Relaxed surfaces of Ag2HgGeS3Se (Pmn21)

Miller indices refer to the conventional cell with roughly a = 8.1 Å, b = 6.9 Å, c = 6.7 Å. A slab's termination, or an adsorbate's site, needn't be the most stable one. Unless it was free, the lattice is the bulk crystal's, which may come from another functional.

A (110) slab (8 Ag, 4 Ge, 4 Hg, 12 S and 4 Se atoms), relaxed in r2SCAN+rVV10 with the first 12 atoms held:
32
Lattice="6.7816 0 0 0 10.522 0 0 0 23.7299" pbc="T T F"
S 0.785 5.173 9.998
Ag 3.25 4.929 10.307
S 4.176 0.754 10.917
Ag 6.641 0.425 11.133
S 0.916 8.67 11.155
Hg 3.526 8.792 11.289
Hg 0.136 4.588 12.441
Ag 3.25 2.432 12.597
S 4.307 4.71 12.574
S 0.785 2.104 12.813
Ag 6.641 8.45 13.423
S 4.176 8.207 13.732
S 4.148 0.1 7.181
S 0.713 7.758 7.566
Hg 6.47 10.027 7.826
Ag 2.97 8.588 7.871
S 3.884 3.46 8.347
Ge 3.433 1.393 8.861
Se 1.035 1.456 8.853
Ag 6.187 3.492 8.916
Se 4.503 7.166 9.5
Ge 0.087 7.254 9.651
Ge 3.478 6.125 14.079
Se 1.112 6.214 14.23
Ag 2.796 9.887 14.814
Se 4.426 1.402 14.876
Ge 0.043 1.464 14.869
S 0.493 9.919 15.383
Hg 3.08 3.352 15.904
Ag 6.361 4.791 15.859
S 4.103 5.622 16.164
S 0.757 2.757 16.549
